Relaxed point defects in GaIn2As3 (Cmc21)

Each is one defect in a periodic cell, named by the atoms that it adds and removes. Nearby atoms may have rearranged, and its site needn't be the most stable one. Unless it was free, the lattice is the bulk crystal's, which may come from another functional.

One As vacancy (As23Ga8In16, charge +3), relaxed in r2SCAN+rVV10:
47
Lattice="0 7.2488 -6.88 0 7.2488 6.88 12.5552 0 0" pbc="T T T"
In 10.512 4.819 -4.373
In 8.378 8.449 -4.364
Ga 6.305 4.788 -4.308
In 2.041 4.882 -4.318
Ga 12.523 8.391 -4.333
In 4.225 8.481 -4.306
As 4.31 5.974 -3.551
As 8.29 5.961 -3.578
As 1.97 9.588 -3.558
As 10.572 9.59 -3.519
As 12.532 6.166 -3.379
As 6.317 9.802 -3.408
In 4.214 5.559 -1.003
In 8.387 6.005 -0.981
In 1.615 9.867 -1.014
Ga 6.713 9.954 -1.047
In 2.009 2.387 -0.859
In 10.493 2.417 -0.907
Ga 12.507 6.077 -0.947
In 10.47 9.634 -0.894
In 4.237 13.294 -0.949
In 8.362 13.279 -0.886
Ga 12.537 13.357 -0.885
Ga 6.311 2.451 -0.844
As 4.293 1.29 -0.078
As 8.282 1.266 -0.093
As 1.92 4.918 -0.069
As 10.572 4.893 -0.08
As 10.586 12.127 -0.105
As 2.01 12.222 -0.062
As 8.25 8.458 -0.041
As 12.518 1.081 0.094
As 6.368 4.714 0.109
As 12.515 8.27 0.126
As 6.248 11.976 0.106
In 10.503 4.824 2.546
Ga 6.336 4.816 2.56
In 2.01 4.852 2.553
In 8.372 8.449 2.595
Ga 12.524 8.377 2.588
In 4.192 8.478 3.052
As 4.292 5.921 3.286
As 8.292 5.967 3.37
As 1.918 9.635 3.353
As 10.583 9.604 3.354
As 12.54 6.156 3.54
As 6.341 9.814 3.551

One As vacancy (As23Ga8In16, charge -3), relaxed in r2SCAN+rVV10:
47
Lattice="0 7.2488 -6.88 0 7.2488 6.88 12.5552 0 0" pbc="T T T"
In 2.063 4.807 -4.369
In 4.198 8.492 -4.42
Ga 6.263 4.78 -4.347
In 10.493 4.87 -4.294
Ga 0.055 8.429 -4.313
In 8.216 8.518 -4.261
As 4.282 5.996 -3.571
As 8.243 5.988 -3.49
As 2 9.639 -3.465
As 10.557 9.57 -3.526
As 0.024 6.17 -3.33
As 6.166 9.816 -3.225
In 4.303 6.85 -0.996
In 4.212 13.235 -0.951
In 2.098 2.535 -0.92
Ga 6.258 2.584 -0.898
In 10.528 9.668 -0.877
Ga 0.081 13.248 -0.883
In 8.199 13.164 -0.865
In 10.491 2.275 -0.821
In 8.336 5.983 -0.81
Ga 0.029 6.053 -0.821
In 2.4 9.205 -0.724
Ga 5.979 9.137 -0.612
As 4.302 1.286 -0.159
As 10.589 4.808 -0.067
As 2.176 5.085 -0.148
As 2.029 11.937 -0.147
As 10.55 12.187 -0.072
As 8.162 1.242 -0.047
As 8.33 8.505 -0.043
As 0.107 1.049 0.085
As 6.103 4.871 0.063
As 12.533 8.32 0.108
As 6.16 11.701 0.059
In 4.301 8.657 1.96
Ga 6.204 4.782 2.545
In 2.133 4.866 2.493
In 10.498 4.838 2.581
Ga 0.006 8.429 2.583
In 8.322 8.483 2.59
As 4.308 6.161 3.271
As 2.048 9.557 3.336
As 8.239 5.952 3.375
As 10.566 9.599 3.409
As 0.025 6.152 3.523
As 6.24 9.802 3.535

One As vacancy (As23Ga8In16, charge +1), relaxed in r2SCAN+rVV10:
47
Lattice="0 7.2488 -6.88 0 7.2488 6.88 12.5552 0 0" pbc="T T T"
In 8.337 8.454 -4.367
Ga 6.268 4.779 -4.266
In 10.517 4.811 -4.335
In 2.08 4.874 -4.281
Ga 0.055 8.383 -4.264
In 4.186 8.451 -4.321
As 8.276 5.953 -3.555
As 10.583 9.572 -3.55
As 4.303 6.012 -3.392
As 6.28 9.808 -3.39
As 12.546 6.139 -3.318
As 2.025 9.563 -3.341
Ga 6.188 2.488 -0.995
Ga 6.653 9.948 -1.006
In 4.183 13.335 -0.994
In 2.093 2.386 -0.948
In 8.324 5.998 -0.929
In 10.557 9.676 -0.922
Ga 0.043 13.268 -0.85
In 8.316 13.317 -0.901
In 10.532 2.352 -0.85
Ga 12.498 6.059 -0.847
In 4.115 6.197 -0.714
In 2.251 9.464 -0.645
As 4.291 1.284 -0.069
As 8.203 1.336 -0.125
As 10.531 4.863 -0.062
As 8.306 8.5 -0.063
As 10.557 12.164 -0.083
As 6.216 4.761 0.047
As 1.929 4.883 -0.044
As 2.06 12.076 -0.047
As 0.073 1.047 0.127
As 12.549 8.297 0.132
As 6.213 12.019 0.116
In 4.067 8.424 2.025
Ga 6.271 4.81 2.515
In 2.048 4.785 2.602
In 10.501 4.84 2.576
Ga 12.53 8.385 2.594
In 8.305 8.491 2.592
As 4.277 6.034 3.236
As 8.254 5.972 3.345
As 1.998 9.578 3.286
As 10.561 9.579 3.387
As 6.111 9.721 3.374
As 0.009 6.142 3.567

One As vacancy (As23Ga8In16, charge -1), relaxed in r2SCAN+rVV10:
47
Lattice="0 7.2488 -6.88 0 7.2488 6.88 12.5552 0 0" pbc="T T T"
Ga 6.221 4.76 -4.404
In 8.28 8.448 -4.373
In 4.186 8.472 -4.405
In 10.494 4.84 -4.309
In 2.038 4.918 -4.301
Ga 0.064 8.438 -4.21
As 8.225 5.938 -3.552
As 4.304 6.009 -3.509
As 10.545 9.576 -3.539
As 6.239 9.799 -3.413
As 12.531 6.18 -3.283
As 2.061 9.59 -3.266
Ga 6.204 2.478 -1.003
Ga 6.149 9.226 -0.982
In 4.221 13.268 -0.978
In 8.456 5.964 -0.888
In 4.64 6.681 -0.906
In 10.554 9.683 -0.902
In 8.207 13.118 -0.892
Ga 0.046 13.335 -0.854
In 10.487 2.282 -0.829
In 2.087 2.578 -0.845
Ga 0.114 6.046 -0.798
In 2.341 9.46 -0.416
As 8.152 1.2 -0.144
As 4.266 1.276 -0.147
As 10.669 4.808 -0.063
As 2.276 5.131 -0.08
As 8.34 8.481 -0.107
As 2.016 12.113 -0.068
As 10.561 12.188 -0.074
As 6.294 4.741 0.02
As 6.128 11.675 -0.003
As 12.538 8.312 0.139
As 0.092 1.107 0.171
In 3.897 8.6 2.154
Ga 6.263 4.808 2.491
In 8.249 8.463 2.534
In 2.114 4.813 2.57
In 10.508 4.84 2.575
Ga 12.467 8.413 2.603
As 4.307 6.113 3.232
As 8.251 5.953 3.345
As 10.478 9.58 3.395
As 1.839 9.68 3.433
As 6.093 9.74 3.377
As 0.024 6.154 3.552

One As vacancy (As23Ga8In16, charge -2, atomic moments summing to 0.6 μB), relaxed in r2SCAN+rVV10:
47
Lattice="0 7.2488 -6.88 0 7.2488 6.88 12.5552 0 0" pbc="T T T"
Ga 6.221 4.765 -4.354
In 4.176 8.483 -4.416
In 2.054 4.877 -4.315
In 10.496 4.85 -4.307
Ga 0.057 8.436 -4.278
In 8.273 8.459 -4.334
As 8.231 5.945 -3.52
As 4.292 6.026 -3.491
As 10.554 9.57 -3.532
As 2.018 9.617 -3.382
As 6.227 9.809 -3.385
As 12.547 6.181 -3.309
Ga 6.217 2.53 -0.944
In 2.099 2.572 -0.873
In 4.511 6.862 -0.888
Ga 6.15 9.227 -0.925
In 10.566 9.679 -0.886
In 8.189 13.135 -0.879
In 4.19 13.229 -0.936
Ga 0.065 13.292 -0.866
In 10.489 2.276 -0.834
In 8.402 5.97 -0.847
Ga 0.071 6.057 -0.81
In 2.405 9.312 -0.581
As 4.276 1.268 -0.153
As 8.153 1.22 -0.107
As 10.634 4.804 -0.063
As 2.241 5.137 -0.126
As 8.361 8.494 -0.08
As 2.005 12.003 -0.084
As 10.549 12.193 -0.077
As 6.182 4.827 0.032
As 6.131 11.679 0.043
As 0.105 1.085 0.116
As 12.548 8.316 0.13
In 4.051 8.557 2.117
In 2.113 4.832 2.511
Ga 6.236 4.811 2.506
In 10.507 4.835 2.58
Ga 12.504 8.419 2.595
In 8.269 8.475 2.56
As 4.297 6.088 3.294
As 8.244 5.952 3.358
As 1.926 9.627 3.396
As 10.51 9.586 3.396
As 0.028 6.151 3.539
As 6.143 9.757 3.458

One As vacancy (As23Ga8In16, charge -4, atomic moments summing to 0.6 μB), relaxed in r2SCAN+rVV10:
47
Lattice="0 7.2488 -6.88 0 7.2488 6.88 12.5552 0 0" pbc="T T T"
In 2.074 4.808 -4.365
In 4.204 8.472 -4.406
Ga 6.253 4.781 -4.345
In 10.493 4.863 -4.319
Ga 0.04 8.427 -4.313
In 8.245 8.507 -4.286
As 4.281 5.985 -3.521
As 8.247 5.977 -3.486
As 1.998 9.604 -3.465
As 10.562 9.572 -3.504
As 0.02 6.162 -3.327
As 6.193 9.784 -3.245
In 10.495 2.369 -0.872
In 2.075 2.494 -0.923
Ga 6.277 2.545 -0.909
In 4.301 6.696 -0.866
In 4.21 13.242 -0.897
In 8.228 13.203 -0.867
Ga 0.046 13.299 -0.879
Ga 0.056 6.107 -0.814
In 8.321 6.05 -0.805
In 10.517 9.595 -0.826
In 2.629 9.326 -0.731
Ga 5.711 9.208 -0.64
As 4.3 1.289 -0.148
As 8.22 1.265 -0.07
As 10.594 4.892 -0.072
As 2.137 5.018 -0.124
As 8.189 8.579 -0.099
As 1.987 12.015 -0.131
As 10.553 12.161 -0.096
As 0.044 1.079 0.083
As 6.163 4.799 0.071
As 0.114 8.386 0.07
As 6.198 11.768 0.069
In 4.299 8.536 1.95
In 2.129 4.827 2.519
Ga 0.033 8.422 2.545
In 8.295 8.483 2.532
Ga 6.211 4.74 2.553
In 10.495 4.837 2.582
As 4.308 6.092 3.323
As 2.062 9.545 3.333
As 8.233 5.957 3.367
As 10.564 9.582 3.359
As 0.024 6.153 3.52
As 6.218 9.782 3.521

One Ga vacancy (As24Ga7In16, charge -3), loosely relaxed in r2SCAN+rVV10:
47
Lattice="0 7.2488 -6.88 0 7.2488 6.88 12.5552 0 0" pbc="T T T"
Ga 6.277 4.811 -4.297
In 1.928 4.893 -4.281
In 10.628 4.892 -4.282
In 4.087 8.553 -4.265
In 8.462 8.552 -4.267
As 1.691 9.429 -3.619
As 10.861 9.428 -3.632
As 4.264 5.985 -3.546
As 8.291 5.983 -3.538
As 0 6.455 -3.409
As 6.274 9.77 -3.351
Ga 0.001 6.058 -0.979
In 2.036 9.677 -1.023
In 10.529 9.677 -1.031
In 1.94 2.343 -0.872
In 10.62 2.346 -0.876
Ga 6.28 2.453 -0.856
In 4.194 6.014 -0.903
In 8.366 6.016 -0.898
Ga 6.28 9.705 -0.874
Ga 0.004 13.465 -0.903
In 4.195 13.29 -0.849
In 8.37 13.291 -0.849
As 4.271 1.303 -0.06
As 8.292 1.306 -0.061
As 1.976 4.878 -0.064
As 10.584 4.878 -0.068
As 4.27 8.536 -0.097
As 8.293 8.54 -0.094
As 1.952 12.15 -0.074
As 10.613 12.149 -0.079
As 6.28 4.72 0.106
As 0.004 8.318 0.056
As 6.283 11.961 0.1
As -0.001 1.058 0.341
Ga -0.001 8.374 2.513
In 4.195 8.471 2.543
In 8.356 8.476 2.546
In 2.053 4.696 2.603
In 10.497 4.697 2.601
Ga 6.276 4.79 2.602
As 10.592 9.597 3.349
As 4.271 5.968 3.374
As 8.281 5.97 3.376
As 1.964 9.598 3.352
As -0.001 6.142 3.495
As 6.274 9.788 3.536

One Ga vacancy (As24Ga7In16, charge -2, atomic moments summing to 0.6 μB), loosely relaxed in r2SCAN+rVV10:
47
Lattice="0 7.2488 -6.88 0 7.2488 6.88 12.5552 0 0" pbc="T T T"
Ga 6.276 4.803 -4.309
In 1.972 4.924 -4.312
In 10.581 4.925 -4.314
In 4.101 8.556 -4.27
In 8.441 8.559 -4.27
As 1.686 9.399 -3.614
As 10.857 9.397 -3.621
As 4.282 5.991 -3.537
As 8.271 5.993 -3.53
As -0.001 6.438 -3.382
As 6.269 9.79 -3.346
In 2.048 9.657 -1.018
In 10.514 9.661 -1.021
In 1.943 2.325 -0.869
In 10.624 2.326 -0.873
Ga 6.281 2.448 -0.858
In 4.204 6.008 -0.895
In 8.357 6.009 -0.89
Ga 0 6.08 -0.937
Ga 6.28 9.699 -0.871
In 4.2 13.287 -0.854
In 8.366 13.289 -0.855
Ga 0.007 13.452 -0.909
As 4.273 1.299 -0.064
As 8.293 1.303 -0.063
As 1.975 4.87 -0.077
As 10.585 4.866 -0.08
As 4.273 8.53 -0.089
As 8.29 8.532 -0.086
As 1.955 12.143 -0.088
As 10.611 12.148 -0.094
As 6.279 4.713 0.108
As 0.002 8.337 0.07
As 6.283 11.959 0.095
As 0.004 1.043 0.353
Ga 12.554 8.4 2.513
In 4.185 8.485 2.549
In 2.042 4.701 2.583
In 10.514 4.7 2.583
Ga 6.277 4.812 2.597
In 8.365 8.488 2.551
As 4.255 5.965 3.37
As 8.302 5.964 3.372
As 1.95 9.624 3.359
As 10.604 9.625 3.355
As 0.001 6.146 3.495
As 6.275 9.783 3.539

One In vacancy (As24Ga8In15, charge -3), loosely relaxed in r2SCAN+rVV10:
47
Lattice="0 7.2488 -6.88 0 7.2488 6.88 12.5552 0 0" pbc="T T T"
Ga 6.147 4.813 -4.27
In 2.187 4.885 -4.284
In 10.501 4.862 -4.316
Ga 0.096 8.478 -4.253
In 8.179 8.535 -4.281
As 4.307 6.292 -3.658
As 2.279 9.393 -3.653
As 8.236 5.968 -3.544
As 10.539 9.562 -3.533
As 0.021 6.166 -3.353
As 5.963 9.666 -3.432
In 4.225 6.034 -1.033
In 2.085 9.669 -1.045
Ga 6.256 9.756 -0.994
Ga 6.157 2.416 -0.852
In 10.512 2.391 -0.876
In 8.308 6.023 -0.903
Ga 0.026 6.077 -0.878
In 10.502 9.642 -0.889
Ga 0.035 13.348 -0.854
In 8.304 13.288 -0.853
In 4.223 13.42 -0.864
In 2.195 2.352 -0.841
As 8.247 1.306 -0.074
As 2.011 4.893 -0.07
As 10.569 4.912 -0.071
As 4.298 8.529 -0.104
As 8.237 8.543 -0.095
As 2.011 12.134 -0.074
As 10.577 12.158 -0.086
As 0.031 1.104 0.113
As 6.253 4.707 0.088
As 0.042 8.347 0.076
As 6.243 11.956 0.103
As 4.313 1.281 0.267
In 4.211 8.452 2.508
In 8.302 8.463 2.546
In 2.086 4.687 2.596
Ga 6.248 4.682 2.601
In 10.495 4.836 2.588
Ga 0.036 8.403 2.557
As 10.573 9.577 3.35
As 4.283 5.976 3.362
As 8.234 5.953 3.374
As 2.003 9.606 3.382
As 0.038 6.141 3.534
As 6.249 9.784 3.539

One In vacancy (As24Ga8In15, charge -2, atomic moments summing to 0.6 μB), loosely relaxed in r2SCAN+rVV10:
47
Lattice="0 7.2488 -6.88 0 7.2488 6.88 12.5552 0 0" pbc="T T T"
Ga 6.202 4.831 -4.308
In 2.14 4.911 -4.311
In 10.506 4.854 -4.326
Ga 0.077 8.492 -4.262
In 8.193 8.544 -4.289
As 4.315 6.234 -3.626
As 2.262 9.403 -3.649
As 8.259 5.976 -3.537
As 5.951 9.648 -3.452
As 10.534 9.583 -3.528
As 0.005 6.178 -3.347
In 4.223 6.045 -0.992
In 2.076 9.655 -1.039
Ga 6.263 9.729 -1.009
Ga 6.161 2.393 -0.85
In 10.517 2.389 -0.879
In 8.322 6.014 -0.897
Ga 0.021 6.065 -0.874
In 10.504 9.633 -0.885
Ga 0.029 13.341 -0.859
In 8.309 13.285 -0.856
In 4.225 13.422 -0.863
In 2.208 2.326 -0.829
As 8.255 1.305 -0.078
As 2.011 4.878 -0.078
As 10.57 4.904 -0.064
As 4.298 8.541 -0.094
As 8.237 8.538 -0.089
As 2.012 12.136 -0.087
As 10.576 12.152 -0.088
As 0.03 1.099 0.109
As 6.255 4.698 0.078
As 0.042 8.34 0.081
As 6.245 11.948 0.081
As 4.33 1.276 0.318
In 4.202 8.464 2.509
In 8.29 8.477 2.55
In 2.089 4.709 2.583
Ga 6.237 4.695 2.576
In 10.494 4.862 2.591
Ga 0.041 8.418 2.557
As 4.285 5.978 3.368
As 8.217 5.951 3.374
As 2.011 9.624 3.394
As 10.569 9.572 3.351
As 0.049 6.149 3.535
As 6.228 9.8 3.545

One interstitial As atom (As25Ga8In16, charge +1), loosely relaxed in r2SCAN+rVV10:
49
Lattice="0 7.2488 -6.88 0 7.2488 6.88 12.5552 0 0" pbc="T T T"
In 10.518 4.857 -4.352
In 8.382 8.514 -4.388
In 2.048 4.839 -4.296
Ga 6.319 4.813 -4.306
Ga 0.033 8.43 -4.337
In 4.205 8.46 -4.342
As 4.311 5.964 -3.56
As 8.295 6.008 -3.512
As 2.007 9.629 -3.544
As 10.611 9.618 -3.547
As 0.017 6.198 -3.375
As 6.278 9.653 -3.249
In 4.318 6.177 -0.962
Ga 6.193 2.323 -0.889
In 2.095 2.43 -0.877
In 10.595 2.451 -0.945
Ga 0.185 6.13 -0.932
In 8.631 6.187 -0.916
In 2.074 9.66 -0.919
In 10.583 9.705 -0.913
In 8.348 13.254 -0.941
Ga 0.041 13.389 -0.892
Ga 6.324 9.705 -0.811
In 4.141 13.157 -0.791
As 8.31 1.319 -0.163
As 4.247 1.133 -0.083
As 2.12 4.946 -0.133
As 10.83 4.927 -0.137
As 8.346 8.617 -0.056
As 10.61 12.198 -0.117
As 4.323 8.598 -0.034
As 1.911 12.095 -0.031
As 0.041 1.115 0.086
As 0.05 8.34 0.068
As 6.309 11.96 0.098
As 5.461 4.301 0.436
As 7.859 4.442 0.914
In 10.658 4.848 2.502
In 2.065 4.863 2.486
Ga 0.045 8.427 2.525
In 4.236 8.538 2.581
In 8.351 8.497 2.554
Ga 5.995 4.662 2.875
As 8.241 5.919 3.156
As 10.608 9.598 3.312
As 1.992 9.611 3.379
As 4.18 6.068 3.476
As 0.061 6.214 3.532
As 6.306 9.823 3.548

One interstitial As atom (As25Ga8In16, charge +3), loosely relaxed in r2SCAN+rVV10:
49
Lattice="0 7.2488 -6.88 0 7.2488 6.88 12.5552 0 0" pbc="T T T"
Ga 6.27 4.736 -4.366
In 10.505 4.815 -4.381
Ga 0.129 8.333 -4.397
In 4.093 8.342 -4.442
In 8.319 8.29 -4.412
In 2.039 4.86 -4.339
As 4.31 5.925 -3.536
As 8.257 5.864 -3.52
As 1.982 9.614 -3.511
As 10.526 9.611 -3.509
As 12.51 6.166 -3.357
As 6.263 9.794 -3.361
As 8.449 10.865 -2.547
In 2.062 2.407 -0.913
In 10.551 2.431 -0.918
Ga 6.265 2.498 -0.9
In 4.195 6.027 -0.917
In 8.323 6.025 -0.898
Ga 0.024 6.082 -0.9
In 2.078 9.697 -0.887
Ga 0.002 13.323 -0.874
In 4.201 13.28 -0.905
In 10.65 9.585 -0.8
Ga 6.186 9.695 -0.839
In 8.317 13.407 -0.831
As 10.576 4.924 -0.153
As 8.277 8.545 -0.162
As 4.307 1.285 -0.14
As 8.283 1.393 -0.107
As 1.983 4.885 -0.12
As 4.251 8.5 -0.089
As 10.556 12.145 -0.143
As 1.983 12.17 -0.078
As 6.26 4.729 0.042
As 0.011 1.079 0.057
As 0.115 8.282 0.114
As 6.272 11.97 0.051
In 10.656 4.921 2.44
In 2.059 4.839 2.49
Ga 6.146 4.832 2.476
In 4.177 8.473 2.531
In 8.357 8.664 2.461
Ga 0.051 8.392 2.559
As 8.252 5.937 3.324
As 10.624 9.572 3.337
As 4.238 5.996 3.352
As 1.981 9.622 3.354
As 6.243 9.756 3.519
As 0.069 6.178 3.556

One interstitial As atom (As25Ga8In16, charge -1), loosely relaxed in r2SCAN+rVV10:
49
Lattice="0 7.2488 -6.88 0 7.2488 6.88 12.5552 0 0" pbc="T T T"
In 8.442 8.465 -4.482
In 2.076 4.811 -4.374
In 10.579 4.969 -4.4
In 4.259 8.349 -4.381
Ga 0.09 8.449 -4.359
Ga 6.334 4.824 -4.286
As 2.035 9.587 -3.583
As 10.689 9.612 -3.624
As 4.303 5.904 -3.513
As 8.318 6.022 -3.536
As 0.087 6.22 -3.375
As 7.552 10.47 -3.167
As 5.196 10.107 -2.779
In 8.309 13.109 -1.059
In 10.462 9.654 -1.009
In 2.059 2.374 -0.851
Ga 6.342 2.448 -0.884
In 10.512 2.373 -0.931
In 4.203 6.001 -0.888
In 8.397 6.039 -0.902
Ga 0.029 6.073 -0.901
In 2.041 9.605 -0.948
In 4.303 13.186 -0.896
Ga 0.04 13.315 -0.937
Ga 6.041 9.514 -0.624
As 8.287 1.161 -0.197
As 10.596 12.138 -0.161
As 4.342 1.233 -0.125
As 1.99 4.862 -0.067
As 10.608 4.866 -0.12
As 8.238 8.536 -0.127
As 2.014 12.11 -0.127
As 6.315 4.715 -0.001
As 12.504 8.322 0.047
As 0.007 1.037 0.063
As 4.078 8.377 0.177
As 6.308 11.863 0.162
Ga 6.623 5.004 2.391
In 10.575 4.888 2.52
Ga 0.046 8.403 2.509
In 8.473 8.789 2.481
In 2.213 4.855 2.567
In 4.213 8.451 2.761
As 8.484 6.34 3.235
As 10.735 9.757 3.327
As 4.494 5.946 3.357
As 1.966 9.613 3.405
As 0.111 6.169 3.486
As 6.317 9.847 3.537

One interstitial As atom (As25Ga8In16, charge -3), loosely relaxed in r2SCAN+rVV10:
49
Lattice="0 7.2488 -6.88 0 7.2488 6.88 12.5552 0 0" pbc="T T T"
In 7.868 8.361 -4.545
In 2.066 4.872 -4.394
In 10.609 4.97 -4.402
In 5.038 8.226 -4.43
Ga 0.074 8.594 -4.296
Ga 6.325 4.814 -4.185
As 2.224 9.466 -3.657
As 10.479 9.516 -3.713
As 4.281 5.9 -3.453
As 8.364 5.964 -3.495
As 0.087 6.283 -3.4
As 7.531 10.54 -3.056
As 5.142 10.196 -2.698
In 10.448 9.655 -1.093
In 8.286 13.072 -1.096
In 10.533 2.382 -0.959
In 2.046 9.613 -1.034
In 2.037 2.391 -0.88
Ga 6.346 2.376 -0.908
In 8.382 6.032 -0.871
Ga 0.035 6.079 -0.929
Ga 0.028 13.338 -0.938
In 4.301 13.253 -0.877
In 4.209 5.981 -0.836
Ga 6.001 9.597 -0.564
As 8.344 1.148 -0.243
As 2.015 12.119 -0.153
As 10.593 12.128 -0.176
As 4.297 1.28 -0.103
As 10.62 4.873 -0.113
As 8.213 8.564 -0.147
As 6.323 4.665 0.035
As 1.969 4.869 -0.03
As 12.498 8.337 -0.002
As 0.002 1.054 0.088
As 4.054 8.385 0.194
As 6.284 11.929 0.25
Ga 6.62 5.028 2.435
In 10.585 4.819 2.542
Ga 0.061 8.389 2.46
In 8.5 8.804 2.453
In 2.196 4.76 2.619
In 4.179 8.459 2.777
As 8.525 6.358 3.202
As 10.77 9.746 3.297
As 4.468 5.956 3.37
As 1.942 9.659 3.366
As 0.11 6.163 3.475
As 6.327 9.802 3.523

One interstitial As atom (As25Ga8In16, charge +2, atomic moments summing to 0.6 μB), loosely relaxed in r2SCAN+rVV10:
49
Lattice="0 7.2488 -6.88 0 7.2488 6.88 12.5552 0 0" pbc="T T T"
In 10.521 4.825 -4.369
In 4.081 8.35 -4.434
In 8.337 8.338 -4.399
Ga 0.095 8.356 -4.364
In 2.051 4.831 -4.345
Ga 6.267 4.761 -4.341
As 10.602 9.581 -3.558
As 4.301 5.931 -3.52
As 8.267 5.892 -3.519
As 1.991 9.609 -3.511
As 12.548 6.15 -3.367
As 6.202 9.761 -3.357
As 8.38 10.893 -2.667
In 2.057 2.408 -0.917
In 10.554 2.418 -0.909
Ga 6.273 2.483 -0.893
In 4.2 6.036 -0.899
In 8.334 6.03 -0.892
Ga 0.029 6.087 -0.913
In 10.607 9.625 -0.859
In 2.083 9.671 -0.886
Ga 0.006 13.333 -0.879
In 4.202 13.271 -0.889
Ga 6.217 9.716 -0.835
In 8.324 13.369 -0.839
As 10.589 4.919 -0.158
As 4.302 1.281 -0.138
As 8.285 1.367 -0.107
As 1.985 4.889 -0.108
As 4.274 8.507 -0.071
As 8.279 8.545 -0.141
As 1.981 12.154 -0.085
As 10.57 12.158 -0.122
As 6.268 4.719 0.045
As 0.023 1.077 0.069
As 0.072 8.3 0.09
As 6.268 11.981 0.083
In 10.627 4.891 2.439
In 2.058 4.832 2.505
Ga 6.17 4.817 2.479
Ga 0.033 8.382 2.541
In 4.185 8.452 2.543
In 8.341 8.673 2.478
As 8.262 6.003 3.302
As 1.979 9.596 3.346
As 10.621 9.578 3.342
As 4.255 5.974 3.364
As 0.05 6.167 3.543
As 6.228 9.777 3.528

One interstitial As atom (As25Ga8In16, charge -2, atomic moments summing to 0.5 μB), loosely relaxed in r2SCAN+rVV10:
49
Lattice="0 7.2488 -6.88 0 7.2488 6.88 12.5552 0 0" pbc="T T T"
In 7.998 8.42 -4.491
In 2.069 4.848 -4.391
In 10.59 4.973 -4.409
In 4.77 8.305 -4.409
Ga 0.077 8.524 -4.317
Ga 6.32 4.801 -4.223
As 10.532 9.528 -3.693
As 2.181 9.477 -3.649
As 4.294 5.9 -3.483
As 8.328 5.985 -3.517
As 0.08 6.249 -3.388
As 7.526 10.548 -3.085
As 5.158 10.192 -2.677
In 10.466 9.662 -1.073
In 8.302 13.121 -1.06
In 2.056 9.607 -1.016
In 2.044 2.387 -0.861
Ga 6.34 2.413 -0.921
In 10.527 2.382 -0.931
In 4.21 5.993 -0.861
In 8.389 6.036 -0.889
Ga 0.029 6.076 -0.917
In 4.309 13.205 -0.892
Ga 0.039 13.329 -0.945
Ga 6.04 9.55 -0.556
As 8.305 1.173 -0.21
As 10.597 12.138 -0.176
As 4.325 1.251 -0.138
As 10.612 4.876 -0.11
As 8.244 8.55 -0.138
As 2.017 12.11 -0.148
As 6.322 4.688 0.012
As 1.981 4.87 -0.049
As 12.509 8.335 0.011
As 0.007 1.042 0.08
As 4.067 8.38 0.19
As 6.307 11.901 0.216
Ga 6.622 5.044 2.405
In 10.58 4.832 2.542
Ga 0.054 8.393 2.476
In 8.503 8.796 2.466
In 2.204 4.771 2.593
In 4.176 8.446 2.771
As 8.515 6.353 3.227
As 10.76 9.756 3.321
As 4.474 5.945 3.358
As 1.946 9.642 3.387
As 0.116 6.154 3.472
As 6.319 9.801 3.512

One interstitial Ga atom (As24Ga9In16, charge +3), loosely relaxed in r2SCAN+rVV10:
49
Lattice="0 7.2488 -6.88 0 7.2488 6.88 12.5552 0 0" pbc="T T T"
In 8.314 8.252 -4.464
In 10.526 4.813 -4.362
Ga 0.154 8.327 -4.376
In 4.099 8.362 -4.405
Ga 6.271 4.758 -4.344
In 2.069 4.855 -4.346
As 4.314 5.943 -3.515
As 8.274 5.86 -3.51
As 1.992 9.629 -3.497
As 10.508 9.605 -3.535
As 12.549 6.16 -3.356
As 6.31 9.789 -3.348
Ga 8.484 10.868 -2.864
In 2.035 2.432 -0.905
In 10.512 2.415 -0.9
Ga 6.236 2.484 -0.905
In 4.192 6.035 -0.896
In 8.318 6.026 -0.889
Ga 0.018 6.1 -0.903
In 2.054 9.684 -0.869
In 4.195 13.29 -0.894
In 8.312 13.304 -0.851
Ga 12.549 13.332 -0.864
In 10.543 9.617 -0.795
Ga 6.226 9.71 -0.803
As 8.246 1.313 -0.164
As 10.579 4.921 -0.175
As 4.275 1.297 -0.113
As 1.972 4.909 -0.099
As 4.259 8.515 -0.091
As 8.246 8.519 -0.086
As 1.975 12.169 -0.079
As 10.56 12.151 -0.107
As 6.261 4.715 0.043
As 12.547 1.086 0.083
As 0.045 8.31 0.092
As 6.245 11.973 0.081
In 10.696 4.933 2.402
Ga 6.187 4.832 2.466
In 2.088 4.853 2.511
Ga 0.042 8.395 2.547
In 4.2 8.469 2.525
In 8.356 8.656 2.529
As 8.294 5.955 3.28
As 4.282 5.994 3.364
As 1.985 9.613 3.354
As 10.633 9.574 3.359
As 6.236 9.78 3.527
As 0.084 6.184 3.562

One interstitial Ga atom (As24Ga9In16, charge +1), relaxed in r2SCAN+rVV10:
49
Lattice="0 7.2488 -6.88 0 7.2488 6.88 12.5552 0 0" pbc="T T T"
Ga 6.255 4.745 -4.331
In 10.546 4.81 -4.349
In 2.061 4.862 -4.331
In 8.338 8.297 -4.262
Ga 0.005 8.416 -4.313
In 4.217 8.474 -4.338
As 8.277 5.835 -3.494
As 4.304 5.977 -3.549
As 1.989 9.588 -3.514
As 10.566 9.594 -3.538
As 0.003 6.175 -3.357
As 6.292 9.777 -3.365
In 2.056 2.413 -0.911
In 10.552 2.38 -0.922
Ga 6.243 2.459 -0.898
Ga 0.007 6.113 -0.903
In 4.136 6.078 -0.938
In 8.314 6.093 -0.885
In 2.05 9.665 -0.885
Ga 6.269 9.729 -0.893
In 10.512 9.662 -0.897
In 8.327 13.223 -0.925
In 4.201 13.289 -0.867
Ga 0.015 13.354 -0.846
As 8.264 1.247 -0.088
As 4.278 1.287 -0.085
As 1.952 4.901 -0.084
As 10.576 4.911 -0.063
As 4.292 8.546 -0.098
As 8.262 8.574 -0.078
As 1.979 12.153 -0.071
As 10.583 12.159 -0.095
As 0.026 1.091 0.109
As 6.202 4.742 0.078
As 12.552 8.334 0.088
As 6.258 11.959 0.086
Ga 8.416 3.644 1.253
In 2.08 4.815 2.537
Ga 0.021 8.426 2.548
In 4.205 8.477 2.529
Ga 6.194 4.817 2.597
In 10.662 4.911 2.632
In 8.331 8.465 2.556
As 8.287 5.945 3.323
As 1.988 9.621 3.344
As 10.582 9.571 3.338
As 4.255 6 3.383
As 6.265 9.766 3.523
As 0.118 6.22 3.579
